Relaxed point defects in NaGa3Ag2Mg2S8 (P-4)

Each is one defect in a periodic cell, named by the atoms that it adds and removes. Nearby atoms may have rearranged, and its site needn't be the most stable one. Unless it was free, the lattice is the bulk crystal's, which may come from another functional.

S in place of one Mg atom (Ag8Ga12Mg7Na4S33, charge +1, atomic moments summing to 0.7 μB), relaxed in r2SCAN:
64
Lattice="-11.6551 0 0 0 -11.6551 0 -5.8275 -5.8275 10.4347" pbc="T T T"
Ga -2.891 -8.764 0.023
Ga -8.764 -8.697 -0.001
Na -5.837 -5.802 0.042
Ga -2.909 -2.932 0.019
Na -0.07 -5.828 0.111
S -7.44 -1.434 1.188
S -9.912 -10.202 1.278
S -7.52 -7.326 1.316
S -9.9 -4.359 1.263
S -4.091 -4.375 1.341
S -1.676 -1.518 1.333
S -4.116 -10.175 1.361
S -1.692 -7.41 1.433
Ga -3.015 -11.798 2.508
Ga -8.664 -11.684 2.53
Ag -5.884 -2.946 2.539
Ag -11.573 -8.798 2.62
Ga -8.727 -5.83 2.56
Ga -2.897 -5.846 2.621
Ag -11.565 -2.935 2.614
Ag -5.829 -8.717 2.661
S -9.937 -13.032 3.787
S -4.333 -13.005 3.883
S -7.383 -10.341 3.875
S -10.075 -7.119 3.894
S -4.247 -7.134 3.943
S -13.191 -4.509 3.892
S -7.368 -4.548 3.873
S -13.327 -10.497 4.021
S -12.159 -11.856 5.125
Mg -3.011 -2.992 5.137
Mg -5.863 -11.649 5.213
Mg -8.734 -8.747 5.206
Mg -11.627 -5.805 5.216
Mg -5.851 -5.843 5.238
Mg -8.669 -2.905 5.171
Mg -14.622 -8.652 5.388
S -4.584 -10.069 6.544
S -10.348 -4.182 6.51
S -7.13 -13.216 6.557
S -13.176 -13.079 6.558
S -10.295 -10.071 6.585
S -12.901 -7.378 6.553
S -7.166 -7.381 6.567
S -4.554 -4.264 6.555
Ag -14.586 -5.864 7.749
Ag -8.711 -11.604 7.778
Ag -8.795 -5.82 7.825
Ga -5.85 -14.562 7.869
Ga -11.557 -14.499 7.866
Ga -11.602 -8.748 7.869
Ga -5.86 -8.715 7.881
Ag -14.748 -11.551 7.97
S -13.211 -15.623 8.936
S -7.325 -15.792 9.123
S -13.113 -9.957 9.097
S -7.303 -9.955 9.145
S -15.988 -7.533 9.109
S -16.077 -13.334 9.169
S -10.137 -13.31 9.164
S -10.172 -7.528 9.175
Na -11.677 -17.317 10.271
Ga -14.526 -8.731 10.409
Na -5.825 -5.843 10.425

S in place of one Mg atom (Ag8Ga12Mg7Na4S33, charge -1, atomic moments summing to 0.7 μB), loosely relaxed in r2SCAN:
64
Lattice="-11.6551 0 0 0 -11.6551 0 -5.8275 -5.8275 10.4347" pbc="T T T"
Ga -8.718 -8.727 0.021
Ga -2.906 -2.948 0.001
Na -11.614 -11.653 0.121
Na -11.606 -5.844 0.119
S -9.884 -4.21 1.23
S -4.106 -10.193 1.343
S -1.711 -7.372 1.33
S -7.396 -7.304 1.259
S -4.106 -4.39 1.333
S -1.702 -1.523 1.347
S -7.504 -1.441 1.303
S -9.902 -10.126 1.38
Ga -8.511 -5.653 2.321
Ga -2.915 -11.694 2.59
Ga -2.911 -5.868 2.618
Ag -5.801 -2.881 2.582
Ga -8.643 -11.616 2.655
Ag -11.701 -8.792 2.75
Ag -5.85 -8.845 2.737
Ag -11.661 -2.958 2.679
S -10.398 -6.59 3.265
S -10.063 -12.981 3.892
S -4.24 -12.979 3.925
S -4.25 -7.17 3.921
S -7.337 -4.521 3.885
S -13.232 -10.402 3.951
S -7.372 -10.384 3.969
S -13.234 -4.574 3.957
S -10.072 -8.032 4.745
Mg -5.841 -11.668 5.227
Mg -14.565 -2.939 5.228
Mg -8.748 -2.947 5.219
Mg -11.615 -11.704 5.266
Mg -2.95 -8.782 5.283
Mg -11.686 -5.989 5.3
Mg -5.836 -5.899 5.273
S -7.124 -7.462 6.499
S -10.346 -4.354 6.523
S -4.544 -4.248 6.525
S -12.949 -13.276 6.56
S -7.133 -13.264 6.563
S -10.403 -10.161 6.615
S -4.526 -10.132 6.596
S -13.061 -7.43 6.651
Ag -8.677 -5.938 7.727
Ga -11.63 -14.638 7.845
Ag -14.538 -11.673 7.826
Ag -8.67 -11.574 7.777
Ga -5.86 -8.705 7.834
Ag -14.61 -5.756 7.819
Ga -5.829 -14.59 7.886
Ga -11.662 -8.809 7.869
S -13.126 -15.789 9.145
S -7.276 -15.85 9.137
S -15.998 -13.367 9.148
S -10.095 -13.442 9.051
S -10.17 -7.578 9.135
S -16.032 -7.463 9.098
S -13.158 -9.952 9.169
S -7.247 -9.968 9.191
Na -11.538 -11.667 10.275
Ga -8.724 -14.643 10.42
Ga -14.548 -8.608 10.358
Na -11.61 -5.834 10.421

S in place of one Mg atom (Ag8Ga12Mg7Na4S33, charge -3, atomic moments summing to 0.7 μB), loosely relaxed in r2SCAN:
64
Lattice="-11.6551 0 0 0 -11.6551 0 -5.8275 -5.8275 10.4347" pbc="T T T"
Ga -8.788 -8.742 0.042
Na -5.88 -5.906 0.131
Ga -8.527 -2.984 0.114
Na -11.529 -5.863 0.479
S -9.94 -10.359 1.185
S -4.161 -10.199 1.255
S -1.887 -7.315 1.341
S -4.164 -4.31 1.293
S -1.683 -1.495 1.28
S -7.321 -1.423 1.252
S -7.582 -7.395 1.398
S -9.658 -4.324 1.431
Ga -8.642 -11.732 2.55
Ga -2.924 -11.657 2.509
Ag -11.586 -3.051 2.497
Ag -5.851 -8.85 2.649
Ga -3.006 -5.802 2.609
Ag -11.441 -9.069 2.723
Ag -5.805 -2.873 2.681
S -10.861 -6.721 3.146
Ga -8.681 -6.142 3.078
S -10.074 -13.019 3.838
S -4.258 -12.89 3.9
S -13.263 -10.371 3.874
S -7.437 -10.426 3.858
S -4.339 -7.103 3.947
S -13.368 -4.414 3.897
S -7.335 -4.392 3.971
S -8.001 -7.495 4.892
Mg -11.782 -5.824 5.129
Mg -3.011 -14.517 5.242
Mg -11.619 -11.674 5.157
Mg -5.886 -11.603 5.182
Mg -2.94 -8.712 5.188
Mg -8.751 -14.563 5.263
Mg -6.024 -5.944 5.353
S -10.372 -10.107 6.425
S -12.98 -13.213 6.478
S -4.555 -10.045 6.537
S -12.978 -7.428 6.546
S -10.393 -4.35 6.52
S -7.138 -13.164 6.558
S -4.573 -4.195 6.552
Ag -9.036 -6.794 6.977
S -6.616 -6.806 7.576
Ag -8.789 -11.558 7.727
Ga -11.7 -14.589 7.784
Ag -14.621 -11.682 7.808
Ga -11.658 -8.913 7.772
Ag -14.651 -5.842 7.776
Ga -5.874 -14.52 7.911
Ga -5.687 -8.773 8.074
S -10.276 -13.322 9.042
S -10.167 -7.657 9.044
S -13.211 -15.738 9.058
S -7.419 -15.671 9.097
S -13.081 -10.071 9.101
S -16.057 -13.304 9.199
S -7.194 -10.084 9.235
S -15.763 -7.623 9.271
Na -5.9 -5.879 10.153
Na -11.588 -5.785 10.177
Ga -8.836 -14.498 10.385
Ga -8.688 -8.798 10.398

S in place of one Ga atom (Ag8Ga11Mg8Na4S33, charge +3), loosely relaxed in r2SCAN:
64
Lattice="-11.6551 0 0 0 -11.6551 0 -5.8275 -5.8275 10.4347" pbc="T T T"
Na -5.827 -5.931 0.043
Ga -8.732 -2.888 0.004
Ga -2.907 -2.898 0.009
Na -11.515 -11.657 0.089
S -8.78 -8.752 0.223
S -1.763 -7.261 1.248
S -7.532 -1.366 1.248
S -4.176 -10.164 1.3
S -10.008 -4.289 1.303
S -4.148 -4.332 1.302
S -1.691 -1.455 1.291
S -7.68 -7.39 1.373
S -9.99 -9.9 1.501
Ga -2.945 -11.657 2.519
Ag -5.818 -2.828 2.521
Ag -5.821 -8.719 2.642
Ga -2.944 -5.804 2.57
Ag -11.743 -2.92 2.638
Ga -8.641 -11.652 2.668
Ag -11.866 -8.592 2.723
Ga -8.895 -5.708 2.661
S -10.086 -12.923 3.842
S -7.348 -4.507 3.795
S -4.263 -12.955 3.862
S -13.249 -10.347 3.85
S -10.121 -7.136 3.92
S -4.274 -7.14 3.889
S -13.255 -4.541 3.914
S -7.362 -10.318 3.961
Mg -8.644 -14.503 5.147
Mg -2.911 -14.547 5.199
Mg -5.786 -11.678 5.248
Mg -11.653 -11.616 5.182
Mg -2.964 -8.795 5.216
Mg -11.669 -5.804 5.242
Mg -5.852 -5.839 5.196
Mg -8.756 -8.731 5.283
S -10.206 -4.258 6.395
S -12.946 -13.189 6.471
S -12.923 -7.477 6.547
S -7.12 -7.401 6.542
S -4.49 -10.166 6.623
S -10.354 -10.109 6.587
S -4.516 -4.291 6.557
S -7.081 -13.211 6.657
Ga -11.58 -14.612 7.64
Ag -14.539 -5.99 7.676
Ga -5.849 -8.773 7.841
Ag -8.744 -5.835 7.782
Ga -5.892 -14.729 7.869
Ag -14.488 -11.685 7.854
Ag -8.767 -11.649 7.901
Ga -11.624 -8.787 7.952
S -13.118 -15.938 8.639
S -15.978 -7.536 9.046
S -10.222 -13.425 9.056
S -7.307 -9.95 9.132
S -10.147 -7.522 9.116
S -7.292 -15.85 9.215
S -13.113 -9.975 9.215
S -15.807 -13.505 9.309
Na -11.663 -5.736 10.27
Ga -8.789 -14.584 10.418
Na -5.799 -11.68 10.385

S in place of one Ga atom (Ag8Ga11Mg8Na4S33, charge +1), loosely relaxed in r2SCAN:
64
Lattice="-11.6551 0 0 0 -11.6551 0 -5.8275 -5.8275 10.4347" pbc="T T T"
Na -11.662 -11.639 0.048
Ga -8.73 -8.739 0.036
Na -11.634 -5.826 0.003
Ga -2.865 -3.01 0.02
Ga -8.881 -2.954 0.062
S -9.945 -10.166 1.339
S -4.157 -10.199 1.268
S -1.717 -7.303 1.3
S -4.142 -4.358 1.318
S -7.575 -1.5 1.277
S -1.763 -1.475 1.287
S -7.54 -7.304 1.36
S -10.079 -4.31 1.453
Ga -8.73 -11.665 2.556
Ga -2.96 -11.636 2.585
Ag -11.676 -8.729 2.595
Ag -5.775 -8.712 2.626
Ga -8.769 -5.799 2.579
Ga -2.91 -5.849 2.592
Ag -5.864 -2.888 2.589
Ag -11.765 -2.853 2.733
S -7.326 -10.393 3.834
S -4.26 -12.977 3.891
S -10.09 -12.933 3.909
S -13.233 -10.335 3.891
S -10.105 -7.13 3.885
S -7.388 -4.524 3.889
S -4.195 -7.163 3.958
S -13.25 -4.566 3.965
Mg -8.575 -8.665 5.014
Mg -14.567 -14.551 5.244
Mg -11.675 -11.651 5.201
Mg -5.824 -11.686 5.218
Mg -11.592 -5.81 5.233
Mg -5.797 -5.811 5.193
Mg -8.728 -2.904 5.19
Mg -14.545 -8.797 5.295
S -10.15 -10.05 6.344
S -7.129 -13.241 6.546
S -4.558 -10.091 6.533
S -7.116 -7.368 6.506
S -4.517 -4.258 6.545
S -10.357 -4.207 6.536
S -12.971 -13.184 6.559
S -12.768 -7.447 6.754
Ag -8.645 -5.702 7.686
Ag -8.753 -11.673 7.766
S -11.428 -8.82 7.8
Ga -5.837 -8.721 7.834
Ga -5.831 -14.587 7.875
Ga -11.663 -14.525 7.869
Ag -14.678 -11.701 7.852
Ag -14.628 -5.769 7.948
S -10.077 -7.56 8.867
S -7.315 -15.776 9.148
S -10.186 -13.316 9.128
S -7.306 -9.975 9.084
S -16.055 -7.509 9.116
S -13.103 -15.762 9.153
S -16.021 -13.401 9.157
S -13.409 -10.023 9.212
Ga -8.768 -14.555 10.432
Na -11.738 -11.613 10.409
Na -11.644 -5.936 10.355

S in place of one Ga atom (Ag8Ga11Mg8Na4S33, charge +2, atomic moments summing to 0.7 μB), loosely relaxed in r2SCAN:
64
Lattice="-11.6551 0 0 0 -11.6551 0 -5.8275 -5.8275 10.4347" pbc="T T T"
Na -5.832 -5.926 0.037
Ga -8.739 -2.888 0.006
Ga -2.918 -2.913 0.002
Na -11.54 -11.656 0.12
S -8.776 -8.761 0.238
S -1.762 -7.246 1.229
S -7.529 -1.368 1.237
S -4.165 -10.171 1.31
S -10.007 -4.294 1.309
S -4.156 -4.334 1.299
S -1.718 -1.46 1.296
S -7.695 -7.363 1.388
S -10.002 -9.9 1.502
Ag -5.831 -2.821 2.531
Ga -2.95 -11.665 2.553
Ga -8.645 -11.646 2.643
Ag -5.827 -8.716 2.623
Ga -2.942 -5.797 2.561
Ag -11.742 -2.904 2.629
Ag -11.891 -8.573 2.723
Ga -8.899 -5.702 2.685
S -10.08 -12.916 3.837
S -7.346 -4.504 3.813
S -4.272 -12.961 3.89
S -13.255 -10.351 3.87
S -7.362 -10.319 3.947
S -10.125 -7.135 3.933
S -4.273 -7.14 3.878
S -13.251 -4.538 3.914
Mg -8.629 -14.486 5.146
Mg -14.56 -14.547 5.209
Mg -11.654 -11.617 5.182
Mg -2.959 -8.788 5.219
Mg -5.846 -5.842 5.196
Mg -5.783 -11.664 5.257
Mg -8.756 -8.731 5.281
Mg -11.671 -5.802 5.253
S -10.19 -4.247 6.374
S -12.931 -13.197 6.48
S -12.926 -7.477 6.523
S -7.112 -7.406 6.538
S -4.518 -4.287 6.542
S -10.35 -10.112 6.56
S -4.491 -10.15 6.636
S -7.066 -13.209 6.65
Ga -11.561 -14.627 7.65
Ag -14.578 -6.007 7.655
Ag -8.734 -5.826 7.778
Ga -5.881 -14.726 7.867
Ag -14.479 -11.681 7.85
Ag -8.776 -11.666 7.87
Ga -11.624 -8.785 7.912
Ga -5.853 -8.766 7.871
S -13.061 -15.994 8.618
S -10.219 -13.429 9.074
S -7.317 -9.959 9.135
S -16.004 -7.532 9.098
S -10.146 -7.533 9.097
S -7.287 -15.848 9.214
S -13.11 -9.961 9.206
S -15.808 -13.516 9.3
Na -11.637 -5.759 10.278
Ga -8.785 -14.583 10.423
Na -5.791 -11.676 10.367

Na in place of one S atom (Ag8Ga12Mg8Na5S31, charge +1), relaxed in r2SCAN:
64
Lattice="-11.6551 0 0 0 -11.6551 0 -5.8275 -5.8275 10.4347" pbc="T T T"
Na -5.77 -11.62 0
Ga -2.975 -8.686 0.016
Ga -8.677 -2.797 0.034
Ga -8.749 -8.686 0.125
Na -6.115 -5.818 0.287
S -1.69 -7.191 1.211
S -4.098 -4.334 1.188
S -9.978 -4.207 1.216
S -1.714 -1.414 1.231
S -4.151 -10.096 1.393
S -7.469 -1.393 1.389
S -9.947 -10.169 1.48
S -7.835 -7.28 1.654
Ag -12.064 -9.047 2.212
Ga -2.901 -5.749 2.539
Ag -11.68 -2.854 2.514
Ga -2.945 -11.658 2.557
Ag -5.791 -2.985 2.589
Ga -8.711 -11.704 2.736
Ag -5.926 -8.674 2.672
Ga -9.278 -5.627 2.972
Na -9.362 -8.495 3.692
S -4.242 -7.054 3.845
S -13.212 -4.457 3.849
S -4.234 -13.01 3.861
S -13.264 -10.39 3.934
S -7.451 -4.416 3.888
S -10.098 -13.005 3.96
S -7.377 -10.368 4.115
Mg -11.426 -5.69 4.955
Mg -5.832 -5.709 5.116
Mg -14.556 -14.577 5.24
Mg -11.694 -11.72 5.228
Mg -5.656 -11.676 5.242
Mg -14.526 -8.631 5.173
Mg -8.671 -14.517 5.315
S -12.766 -7.301 6.333
Mg -8.026 -9.538 6.442
S -10.388 -10.067 6.469
S -7.03 -7.306 6.516
S -13.009 -13.213 6.594
S -7.079 -13.107 6.627
S -4.451 -9.982 6.55
S -10.356 -4.19 6.568
S -4.543 -4.219 6.554
Ag -14.367 -5.734 7.616
Ag -9.066 -11.953 7.674
Ag -8.7 -5.772 7.724
Ga -11.651 -8.669 7.811
Ga -11.727 -14.572 7.91
Ga -5.805 -14.535 7.921
Ag -14.57 -11.598 7.872
Ga -5.612 -8.511 7.883
S -7.297 -9.803 8.888
S -10.149 -7.465 9.032
S -7.357 -15.713 9.141
S -13.099 -9.849 9.115
S -15.81 -7.323 9.089
S -13.176 -15.754 9.217
S -15.985 -13.343 9.187
S -10.37 -13.32 9.278
Na -5.828 -11.507 10.279
Na -17.44 -17.413 10.399
Ga -8.746 -8.676 10.353

Na in place of one S atom (Ag8Ga12Mg8Na5S31, charge +3), relaxed in r2SCAN:
64
Lattice="-11.6551 0 0 0 -11.6551 0 -5.8275 -5.8275 10.4347" pbc="T T T"
Na -11.615 -11.566 0.083
Na -5.97 -5.945 0.091
S -1.672 -7.223 1.218
S -4.131 -4.388 1.171
S -10.006 -4.137 1.177
S -1.742 -1.466 1.191
S -4.138 -10.129 1.324
S -7.495 -1.399 1.346
S -9.923 -10.073 1.494
S -7.755 -7.316 1.625
Ag -12.102 -9.104 2.227
Ga -8.418 -5.262 2.174
Ga -2.973 -11.706 2.503
Ga -2.924 -5.799 2.509
Ag -5.826 -3.011 2.474
Ag -11.718 -2.757 2.578
Ga -8.707 -11.675 2.694
Ag -5.803 -8.817 2.758
Na -9.353 -8.43 3.731
S -4.312 -13.023 3.781
S -4.244 -7.091 3.835
S -13.251 -4.429 3.786
S -10.11 -12.968 3.916
S -13.31 -10.456 3.904
S -7.433 -4.433 3.949
S -7.392 -10.353 4.079
Mg -2.963 -8.755 5.132
Mg -2.965 -14.522 5.167
Mg -11.72 -11.723 5.217
Mg -5.701 -11.712 5.211
Mg -5.775 -5.793 5.163
Mg -8.791 -14.494 5.301
Mg -12.144 -5.447 5.602
Mg -8.045 -9.573 6.416
S -10.42 -10.073 6.452
S -12.969 -7.475 6.467
S -7.085 -7.332 6.488
S -4.536 -4.212 6.517
S -13.013 -13.247 6.566
S -7.117 -13.171 6.565
S -4.52 -10.036 6.555
S -10.368 -4.25 6.604
Ag -9.021 -11.918 7.635
Ag -14.446 -5.72 7.654
Ag -14.551 -11.595 7.802
Ag -8.68 -5.818 7.794
Ga -11.709 -14.551 7.911
Ga -5.827 -14.553 7.882
Ga -11.664 -8.759 7.869
Ga -5.679 -8.546 7.86
S -7.338 -9.848 8.876
S -10.186 -7.507 9.031
S -7.309 -15.763 9.13
S -16.01 -13.305 9.125
S -15.926 -7.299 9.076
S -13.174 -15.75 9.204
S -10.265 -13.367 9.202
S -13.144 -9.91 9.179
Na -5.866 -11.524 10.272
Ga -8.781 -8.726 10.333
Na -11.606 -17.462 10.406
Ga -8.745 -14.559 10.429
Ga -14.647 -14.522 10.43
Ga -14.531 -8.531 10.354

Na in place of one S atom (Ag8Ga12Mg8Na5S31, charge -1), relaxed in r2SCAN:
64
Lattice="-11.6551 0 0 0 -11.6551 0 -5.8275 -5.8275 10.4347" pbc="T T T"
Na -5.937 -11.638 0.141
Na -5.818 -5.922 0.08
Ga -8.696 -2.965 0.058
Na -11.257 -11.305 0.317
S -7.693 -7.343 1.193
S -1.688 -7.208 1.226
S -1.625 -1.38 1.212
S -4.095 -10.122 1.345
S -9.995 -4.379 1.326
S -4.083 -4.31 1.281
S -7.534 -1.629 1.431
Na -9.26 -9.157 2.337
Ga -9.228 -11.887 2.406
Ga -2.882 -11.653 2.538
Ga -8.706 -5.849 2.513
Ag -6.002 -8.709 2.606
Ga -2.905 -5.783 2.556
Ag -11.737 -2.889 2.601
Ag -5.76 -2.954 2.653
Ag -12.069 -8.324 3.043
S -4.232 -7.173 3.805
S -4.216 -12.921 3.901
S -13.157 -10.392 3.908
S -7.498 -10.341 3.94
S -7.342 -4.623 3.871
S -13.236 -4.53 3.925
S -10.04 -7.153 3.988
S -10.141 -13.262 4.089
Mg -11.563 -11.729 5.228
Mg -5.868 -11.602 5.164
Mg -2.91 -8.756 5.187
Mg -5.772 -5.901 5.179
Mg -8.705 -3.107 5.234
Mg -14.569 -14.552 5.268
Mg -11.669 -5.825 5.27
Mg -8.624 -8.768 5.43
S -7.193 -13.244 6.412
S -12.904 -13.248 6.523
S -4.557 -10 6.491
S -12.982 -7.426 6.54
S -4.541 -4.298 6.49
S -10.359 -10.081 6.576
S -7.082 -7.316 6.644
S -10.281 -4.385 6.601
Ag -14.402 -11.455 7.575
Ga -5.849 -14.504 7.726
Ga -11.602 -14.624 7.825
Ag -8.686 -11.656 7.768
Ga -11.656 -8.732 7.896
Ga -5.767 -8.674 7.924
Ag -14.574 -5.82 7.868
Ag -8.651 -5.783 7.983
S -15.961 -13.181 8.653
S -13.073 -15.78 9.052
S -10.122 -13.368 9.079
S -7.283 -9.929 9.109
S -7.161 -15.741 9.198
S -13.088 -9.986 9.151
S -15.98 -7.503 9.243
S -10.203 -7.488 9.167
Ga -15.059 -14.861 10.046
Na -17.363 -11.713 10.266
Ga -8.713 -14.574 10.404
Ga -8.7 -8.69 10.41

Na in place of one S atom (Ag8Ga12Mg8Na5S31, charge -3), loosely relaxed in r2SCAN:
64
Lattice="-11.6551 0 0 0 -11.6551 0 -5.8275 -5.8275 10.4347" pbc="T T T"
Na -5.72 -11.521 0.048
Na -11.62 -11.483 0.315
Na -0.307 -6.157 0.427
S -7.346 -7.228 0.973
S -10.062 -4.211 1.074
S -4.037 -4.485 1.229
S -3.966 -10.067 1.321
S -1.763 -1.514 1.251
S -7.564 -1.37 1.266
S -9.876 -9.897 1.533
Ga -9.072 -6.054 2.221
Ag -5.876 -8.76 2.41
Ga -2.981 -11.675 2.54
Ag -5.872 -3.056 2.476
Ag -11.645 -2.912 2.546
Ga -8.701 -11.565 2.611
S -12.923 -7.333 2.749
Ga -2.863 -5.715 2.818
Ag -10.342 -7.966 3.378
S -4.412 -12.99 3.775
S -7.478 -4.529 3.795
S -10.068 -12.921 3.895
S -13.184 -10.581 3.86
S -7.312 -10.362 3.946
S -4.433 -7.029 3.86
S -13.298 -4.227 4.038
Mg -2.701 -8.608 4.686
Mg -11.914 -6.157 4.783
Na -8.964 -6.186 5.09
Mg -3.065 -14.386 5.234
Mg -5.935 -5.793 5.222
Mg -8.766 -2.934 5.175
Mg -11.695 -11.744 5.289
Mg -5.769 -11.649 5.267
Mg -8.977 -9.11 5.345
S -10.53 -4.436 6.26
S -4.438 -9.982 6.427
S -4.551 -4.233 6.446
S -7.109 -13.274 6.503
S -13.044 -7.467 6.497
S -7.226 -7.507 6.516
S -13.118 -13.197 6.605
S -10.451 -10.384 6.874
Ag -14.668 -5.887 7.632
Ga -11.809 -14.724 7.696
Ga -11.75 -8.769 7.836
Ga -5.795 -8.752 7.801
Ga -5.842 -14.653 7.852
Ag -14.725 -11.568 7.902
Ag -8.917 -5.737 7.946
Ag -8.618 -11.88 8.053
S -10.239 -13.697 8.867
S -13.254 -15.938 9.018
S -7.223 -15.941 9.031
S -7.207 -10.032 9.137
S -10.229 -7.582 9.116
S -16.161 -7.351 9.07
S -16.103 -13.369 9.172
S -13.227 -9.851 9.183
Na -11.443 -11.658 9.952
Ga -14.494 -14.557 10.364
Ga -8.38 -14.181 10.414
Ga -8.712 -8.807 10.366
Ga -14.697 -8.55 10.359

Na in place of one S atom (Ag8Ga12Mg8Na5S31, charge +2, atomic moments summing to 0.5 μB), relaxed in r2SCAN:
64
Lattice="-11.6551 0 0 0 -11.6551 0 -5.8275 -5.8275 10.4347" pbc="T T T"
Na -11.605 -11.577 0.001
Na -5.772 -11.622 0.004
Ga -2.956 -8.699 0.027
Ga -8.776 -8.695 0.075
Na -6.052 -5.826 0.228
S -1.675 -7.209 1.234
S -4.092 -4.343 1.188
S -10.007 -4.179 1.172
S -1.717 -1.422 1.217
S -4.143 -10.112 1.381
S -7.474 -1.402 1.378
S -9.933 -10.136 1.484
S -7.754 -7.311 1.622
Ag -12.066 -9.078 2.225
Ga -2.943 -11.673 2.549
Ga -2.902 -5.765 2.531
Ag -5.763 -2.954 2.538
Ag -11.672 -2.789 2.528
Ga -8.94 -5.544 2.635
Ga -8.705 -11.695 2.721
Ag -5.851 -8.742 2.741
Na -9.343 -8.465 3.697
S -13.218 -4.42 3.812
S -4.244 -13.01 3.851
S -13.274 -10.408 3.934
S -4.237 -7.052 3.852
S -7.42 -4.397 3.891
S -10.095 -12.99 3.951
S -7.377 -10.369 4.103
Mg -5.812 -5.733 5.143
Mg -14.571 -14.554 5.236
Mg -11.698 -11.718 5.232
Mg -5.672 -11.694 5.239
Mg -2.912 -8.682 5.159
Mg -8.703 -14.501 5.311
Mg -11.748 -5.57 5.283
Mg -8.027 -9.555 6.432
S -12.862 -7.37 6.412
S -10.395 -10.06 6.462
S -7.046 -7.316 6.507
S -4.547 -4.206 6.549
S -13.001 -13.221 6.597
S -7.099 -13.119 6.62
S -4.476 -10.006 6.555
S -10.333 -4.191 6.617
Ag -14.415 -5.712 7.645
Ag -9.059 -11.928 7.683
Ag -14.567 -11.6 7.849
Ga -11.641 -8.705 7.846
Ag -8.669 -5.797 7.776
Ga -11.721 -14.548 7.939
Ga -5.82 -14.533 7.918
Ga -5.63 -8.526 7.878
S -7.313 -9.81 8.883
S -10.162 -7.471 9.043
S -13.11 -9.876 9.128
S -15.845 -7.322 9.092
S -13.173 -15.756 9.221
S -7.34 -15.721 9.153
S -15.994 -13.326 9.176
S -10.335 -13.323 9.28
Na -5.871 -11.52 10.267
Ga -8.748 -8.683 10.348
Ga -14.493 -8.596 10.422

Na in place of one S atom (Ag8Ga12Mg8Na5S31, charge -2, atomic moments summing to 0.5 μB), loosely relaxed in r2SCAN:
64
Lattice="-11.6551 0 0 0 -11.6551 0 -5.8275 -5.8275 10.4347" pbc="T T T"
Ga -2.598 -8.355 0.027
Na -5.765 -11.569 0.069
Na -11.612 -11.501 0.276
Na -0.358 -6.181 0.387
S -7.391 -7.214 1.036
S -10.036 -4.35 1.121
S -4.034 -4.491 1.212
S -1.753 -1.522 1.228
S -3.984 -10.102 1.282
S -7.589 -1.446 1.261
S -9.903 -9.912 1.551
Ag -5.846 -8.755 2.382
Ga -8.901 -5.979 2.382
Ga -2.968 -11.68 2.52
Ag -5.839 -3.054 2.466
Ag -11.625 -2.926 2.493
Ga -8.72 -11.61 2.582
S -12.856 -7.275 2.782
Ga -2.853 -5.692 2.807
Ag -10.327 -7.859 3.333
S -4.405 -12.988 3.761
S -13.17 -10.56 3.821
S -4.401 -7.045 3.829
S -7.462 -4.545 3.817
S -10.085 -12.949 3.871
S -7.282 -10.398 3.87
S -13.35 -4.14 3.998
Mg -2.678 -8.607 4.697
Mg -11.983 -5.982 4.794
Na -8.983 -6.153 5.239
Mg -5.888 -5.833 5.228
Mg -8.783 -2.911 5.194
Mg -3.112 -14.372 5.274
Mg -11.718 -11.766 5.251
Mg -5.76 -11.66 5.252
Mg -8.779 -9.112 5.304
S -10.556 -4.395 6.279
S -4.437 -9.985 6.408
S -7.107 -13.273 6.495
S -7.198 -7.513 6.523
S -13.007 -7.426 6.477
S -4.552 -4.264 6.49
S -13.132 -13.18 6.608
S -10.436 -10.282 6.696
Ga -11.835 -14.682 7.729
Ag -14.662 -5.925 7.704
Ga -11.739 -8.758 7.812
Ga -5.79 -8.802 7.813
Ga -5.862 -14.658 7.862
Ag -8.711 -11.828 7.926
Ag -14.768 -11.595 7.88
Ag -8.992 -5.674 8.057
S -10.236 -13.653 8.859
S -13.26 -15.909 9.059
S -7.247 -15.919 9.057
S -7.231 -10.07 9.112
S -13.208 -9.9 9.127
S -10.233 -7.594 9.113
S -16.144 -7.439 9.116
S -16.12 -13.372 9.182
Na -11.468 -11.683 10.012
Ga -14.534 -14.548 10.392
Ga -8.705 -8.815 10.354
Ga -14.678 -8.668 10.368

Ag in place of one S atom (Ag9Ga12Mg8Na4S31, charge +1), relaxed in r2SCAN:
64
Lattice="-11.6551 0 0 0 -11.6551 0 -5.8275 -5.8275 10.4347" pbc="T T T"
Ga -8.793 -2.902 0.015
Na -5.867 -0.021 0.032
Na -11.328 -11.323 0.512
S -7.579 -7.339 1.242
S -1.74 -7.275 1.194
S -1.677 -1.412 1.214
S -4.136 -10.178 1.302
S -10.009 -4.362 1.309
S -4.131 -4.321 1.269
S -7.554 -1.521 1.355
Ag -9.207 -9.328 2.11
Ga -2.926 -11.684 2.526
Ga -8.75 -5.8 2.521
Ga -2.943 -5.828 2.512
Ga -8.805 -11.756 2.608
Ag -5.883 -8.822 2.61
Ag -11.772 -2.919 2.566
Ag -5.802 -2.931 2.636
Ag -11.918 -8.552 2.777
S -10.029 -7.249 3.848
S -4.27 -7.173 3.809
S -7.397 -4.562 3.85
S -10.161 -13.041 3.899
S -4.248 -12.955 3.891
S -13.22 -10.385 3.863
S -13.233 -4.58 3.86
S -7.449 -10.389 3.998
Mg -11.669 -11.679 5.221
Mg -2.942 -8.761 5.179
Mg -11.68 -5.908 5.17
Mg -5.814 -5.875 5.151
Mg -8.753 -2.971 5.176
Mg -2.917 -2.956 5.179
Mg -5.789 -11.68 5.284
Mg -8.719 -8.774 5.413
S -12.971 -13.263 6.507
S -7.161 -13.283 6.512
S -12.989 -7.44 6.512
S -10.346 -4.352 6.473
S -4.535 -4.307 6.476
S -10.402 -10.121 6.576
S -4.536 -10.026 6.574
S -7.112 -7.351 6.564
Ag -14.525 -11.607 7.705
Ga -5.868 -14.659 7.795
Ga -11.641 -14.632 7.765
Ag -8.741 -11.686 7.78
Ag -14.659 -5.933 7.753
Ag -8.718 -5.796 7.833
Ga -11.698 -8.751 7.882
Ga -5.826 -8.667 7.919
S -13.136 -15.861 9.012
S -10.159 -13.454 9.046
S -16.023 -13.355 8.959
S -7.335 -9.935 9.076
S -10.204 -7.518 9.095
S -7.191 -15.884 9.21
S -13.18 -9.944 9.158
S -16.087 -7.433 9.264
Ga -14.564 -14.557 10.151
Na -5.817 -11.657 10.322
Ga -8.731 -14.645 10.375
Na -11.613 -11.699 10.357
Ga -8.742 -8.712 10.392
